Relaxed structures: I41/amd HfSiO4(101) on C2/m Ca3V2O8(11-2)

2 cells of HfSiO4(101) on 1 of Ca3V2O8(11-2), with [1-1-1] along [1-10]; the film is strained by +0.5% and −4.8% in the plane and +2.0% along its normal. The learned potential PET-MAD placed the film on the substrate, for up to three pairs of terminations. DFT then relaxed up to 6 Å on each side of the interface, with the rest of the substrate held and the rest of the film rigid, and the same atoms of each slab alone.

The interface (21 Ca, 20 Hf, 136 O, 20 Si and 14 V atoms), relaxed in r2SCAN+rVV10:
211
Lattice="5.4898 0 0 2.6981 10.1354 0 0 0 56" pbc="T T F"
O 1.995 3.259 6.627
O 1.191 0.018 7.055
O 3.967 0.734 7.16
O 2.245 5.912 7.397
Ca 5.709 2.116 7.781
V 2.596 4.253 7.798
Ca 2.638 8.29 7.833
V 5.395 10.03 7.835
O 5.785 8.315 7.879
O 4.31 4.069 8.142
Ca 5.512 6.082 8.148
O 1.615 3.74 9.155
O 2.405 0.474 9.433
O 3.889 7 9.591
O 7.801 9.318 9.762
O 6.611 6.484 10.106
O 5.217 1.996 10.19
V 2.724 6.441 10.744
Ca 2.775 2.297 10.811
Ca 5.47 8.6 10.799
V 5.366 0.404 10.881
Ca 5.508 4.274 10.899
O 3.096 4.837 11.226
O 1.248 0.137 11.88
O 4.004 0.261 11.887
O 2.773 7.443 12.096
O 5.497 5.775 12.521
O 1.422 2.957 12.768
O 4.116 2.953 12.775
O 5.511 8.443 13.291
Ca 2.8 0.651 13.744
V 5.518 2.675 13.724
Ca 2.766 4.748 13.785
V 5.504 6.821 13.846
Ca 2.733 8.846 13.826
O 5.511 1.054 14.279
O 4.11 6.539 14.802
O 6.906 6.543 14.795
O 5.524 3.722 15.049
O 2.759 2.054 15.474
O 4.076 9.367 15.728
O 6.871 9.371 15.722
O 2.773 4.722 16.244
Ca 5.517 1.027 16.738
Ca 2.759 7.065 16.697
V 5.477 9.089 16.678
V 2.766 3.1 16.799
Ca 5.484 5.125 16.78
O 5.47 7.468 17.233
O 4.168 2.823 17.749
O 1.372 2.818 17.755
O 2.786 0.001 18.003
O 2.719 8.468 18.428
O 6.827 5.647 18.682
O 4.133 5.651 18.675
O 5.524 1.001 19.198
V 2.739 5.369 19.631
Ca 2.745 1.404 19.733
Ca 5.51 3.344 19.651
Ca 5.477 7.442 19.692
V 2.725 9.515 19.753
O 2.732 3.747 20.186
O 4.127 9.237 20.702
O 6.821 9.233 20.709
O 2.746 6.415 20.956
O 5.253 4.705 21.419
O 1.326 2.007 21.581
O 4.107 1.726 21.655
O 5.425 7.388 22.165
Ca 5.403 9.864 22.519
V 5.524 1.625 22.649
Ca 3.037 3.658 22.582
V 5.476 5.761 22.723
Ca 2.556 7.813 22.668
O 0.225 0.001 23.295
O 1.538 5.587 23.471
O 4.179 5.491 23.77
O 2.56 1.556 23.872
O 5.308 2.751 23.866
O 6.33 8.659 24.467
O 3.598 7.883 24.94
V 2.554 2.038 25.449
Ca 2.579 5.866 25.417
O 2.893 3.692 25.583
V 5.195 8.058 25.583
Ca 8.054 9.816 25.813
O 1.107 1.609 26.332
O 5.849 6.539 26.28
O 3.75 1.242 26.357
O 4.992 9.254 26.7
Ca 4.928 3.149 26.864
O 4.396 4.901 28.236
Hf 1.935 1.069 28.276
O 2.993 10.028 28.304
O 3.049 2.779 28.433
Hf 5.861 6.376 28.362
O 7.112 7.911 28.385
O 5.864 2.501 28.764
O 1.845 5.114 28.91
O 4.313 7.567 28.888
Si 3.186 4.231 29.107
Si 7.388 9.264 29.189
O 3.324 0.02 29.274
O 1.627 1.297 30.45
Si 5.877 2.329 30.35
O 5.734 6.398 30.516
Si 4.45 7.393 30.461
O 3.343 4.231 30.756
O 7.559 9.228 30.835
O 4.559 1.821 31.154
O 6.106 3.672 31.219
O 3.16 6.846 31.251
O 4.745 8.709 31.322
Hf 3.108 0.34 31.503
Hf 1.694 5.413 31.561
Hf 4.369 3.483 32.606
Hf 2.972 8.572 32.654
O 1.369 0.165 32.985
O 2.856 2.074 32.957
O 5.462 5.218 32.989
O 6.957 7.13 32.992
O 2.668 4.737 33.247
O 6.762 9.826 33.25
Si 1.572 1.537 33.79
O 5.751 2.454 33.759
Si 5.666 6.605 33.79
O 4.355 7.522 33.759
O 4.085 3.732 34.901
Si 2.771 4.646 34.871
O 2.689 8.8 34.901
Si 6.865 9.713 34.871
O 1.686 1.43 35.407
O 5.78 6.498 35.407
O 4.385 0.924 35.717
O 1.477 4.116 35.688
O 2.989 5.992 35.717
O 5.571 9.184 35.688
Hf 5.461 2.682 36.014
Hf 4.065 7.75 36.014
Hf 2.65 0.727 37.148
Hf 6.744 5.795 37.148
O 3.726 2.486 37.443
O 2.33 7.554 37.443
O 5.241 4.36 37.474
O 3.845 9.428 37.474
O 0.933 1.976 37.754
O 5.027 7.044 37.754
Si 3.946 3.831 38.29
O 2.634 4.748 38.259
Si 2.55 8.899 38.29
O 6.729 9.816 38.259
O 2.364 0.959 39.401
Si 1.05 1.872 39.371
O 6.458 6.026 39.401
Si 5.144 6.939 39.371
O 4.059 3.724 39.907
O 2.663 8.791 39.907
O 5.246 1.342 40.188
O 1.269 3.218 40.217
O 3.85 6.41 40.188
O 5.363 8.286 40.217
Hf 2.344 4.976 40.514
Hf 6.438 10.044 40.514
Hf 5.024 3.021 41.648
Hf 3.628 8.089 41.648
O 6.099 4.78 41.943
O 4.703 9.848 41.943
O 3.52 1.587 41.974
O 2.124 6.654 41.974
O 3.306 4.27 42.254
O 7.4 9.338 42.254
Si 2.225 1.057 42.79
O 0.914 1.974 42.759
Si 6.319 6.125 42.79
O 5.008 7.042 42.759
O 4.737 3.252 43.901
Si 3.423 4.165 43.871
O 3.341 8.32 43.901
Si 7.517 9.233 43.871
O 2.338 0.95 44.407
O 6.432 6.018 44.407
O 5.023 0.476 44.671
O 2.141 3.632 44.681
O 3.627 5.544 44.671
O 6.235 8.7 44.681
Hf 0.639 2.205 45.025
Hf 4.733 7.272 45.025
Hf 3.266 0.31 46.139
Hf 1.87 5.378 46.139
O 4.399 2.014 46.395
O 5.907 3.927 46.391
O 3.003 7.082 46.395
O 4.511 8.994 46.391
O 1.599 1.572 46.887
O 5.693 6.639 46.887
O 3.361 4.324 47.13
O 7.455 9.391 47.13
Si 4.675 3.345 47.236
Si 3.279 8.412 47.236
O 3.05 0.497 48.471
O 1.654 5.565 48.471
Si 1.734 1.485 48.574
Si 5.828 6.553 48.574
O 4.785 3.238 48.806
O 3.389 8.306 48.806
Hf 3.2 4.476 49.161
Hf 7.293 9.544 49.161
O 0.508 0.799 49.349
O 4.602 5.867 49.349
O 2.131 2.821 49.371
O 6.225 7.888 49.371

The strained slab of I41/amd HfSiO4(101) alone (20 Hf, 80 O and 20 Si atoms), relaxed in r2SCAN+rVV10:
120
Lattice="5.4898 0 0 2.6981 10.1354 0 0 0 34.56" pbc="T T F"
O 2.871 2.872 6.727
O 6.965 7.94 6.727
O 4.489 4.894 6.752
O 3.093 9.962 6.752
Hf 1.804 1.214 6.944
Hf 5.897 6.282 6.944
O 5.71 2.451 7.306
O 4.315 7.518 7.306
Si 3.265 4.206 7.535
Si 7.359 9.274 7.535
O 3.344 0.125 7.636
O 1.948 5.193 7.636
Si 5.82 2.345 8.878
Si 4.424 7.412 8.878
O 1.645 1.366 8.975
O 5.739 6.434 8.975
O 3.407 4.114 9.216
O 7.501 9.182 9.216
O 4.587 1.76 9.721
O 6.098 3.675 9.717
O 3.192 6.828 9.721
O 4.702 8.743 9.717
Hf 3.128 0.315 9.976
Hf 1.732 5.383 9.976
Hf 4.364 3.485 11.089
Hf 2.968 8.553 11.089
O 1.371 0.15 11.437
O 2.863 2.056 11.432
O 5.465 5.218 11.437
O 6.957 7.124 11.432
O 2.67 4.732 11.697
O 6.763 9.8 11.697
Si 1.574 1.529 12.242
O 5.753 2.446 12.21
Si 5.668 6.596 12.242
O 4.357 7.513 12.21
Si 2.772 4.637 13.322
Si 6.866 9.704 13.322
O 4.086 3.724 13.352
O 2.69 8.791 13.352
O 1.687 1.421 13.859
O 5.781 6.489 13.859
O 1.478 4.107 14.139
O 5.572 9.175 14.139
O 4.387 0.915 14.169
O 2.991 5.983 14.169
Hf 5.462 2.674 14.466
Hf 4.066 7.741 14.466
Hf 2.652 0.718 15.6
Hf 6.746 5.786 15.6
O 3.727 2.478 15.894
O 5.242 4.352 15.926
O 2.331 7.545 15.894
O 3.846 9.419 15.926
O 0.934 1.968 16.205
O 5.028 7.035 16.205
Si 3.947 3.822 16.742
O 2.636 4.739 16.71
Si 2.551 8.89 16.742
O 6.73 9.807 16.71
Si 1.051 1.863 17.822
Si 5.145 6.93 17.822
O 2.365 0.95 17.852
O 6.459 6.018 17.852
O 4.06 3.715 18.359
O 2.664 8.783 18.359
O 5.247 1.334 18.64
O 3.851 6.401 18.64
O 1.27 3.209 18.669
O 5.364 8.277 18.669
Hf 2.345 4.967 18.966
Hf 6.439 10.035 18.966
Hf 5.025 3.012 20.1
Hf 3.629 8.08 20.1
O 3.522 1.578 20.426
O 6.1 4.771 20.395
O 2.126 6.645 20.426
O 4.704 9.839 20.395
O 3.308 4.261 20.705
O 7.401 9.329 20.705
Si 2.226 1.048 21.242
O 0.915 1.965 21.21
Si 6.32 6.116 21.242
O 5.009 7.033 21.21
Si 3.425 4.157 22.323
Si 7.518 9.224 22.323
O 4.738 3.244 22.352
O 3.342 8.311 22.352
O 2.34 0.941 22.859
O 6.434 6.009 22.859
O 5.024 0.467 23.122
O 2.142 3.623 23.133
O 3.629 5.535 23.122
O 6.236 8.691 23.133
Hf 0.64 2.196 23.477
Hf 4.734 7.264 23.477
Hf 3.267 0.301 24.591
Hf 1.872 5.369 24.591
O 4.4 2.005 24.846
O 5.909 3.918 24.843
O 3.004 7.073 24.846
O 4.513 8.986 24.843
O 1.6 1.563 25.339
O 5.694 6.631 25.339
O 3.362 4.315 25.582
O 7.456 9.382 25.582
Si 4.676 3.336 25.688
Si 3.28 8.403 25.688
O 3.052 0.489 26.923
O 1.656 5.556 26.923
Si 1.736 1.476 27.026
Si 5.83 6.544 27.026
O 4.787 3.23 27.258
O 3.391 8.297 27.258
Hf 3.201 4.467 27.613
Hf 7.295 9.535 27.613
O 0.509 0.791 27.8
O 2.132 2.812 27.823
O 4.603 5.858 27.8
O 6.226 7.879 27.823
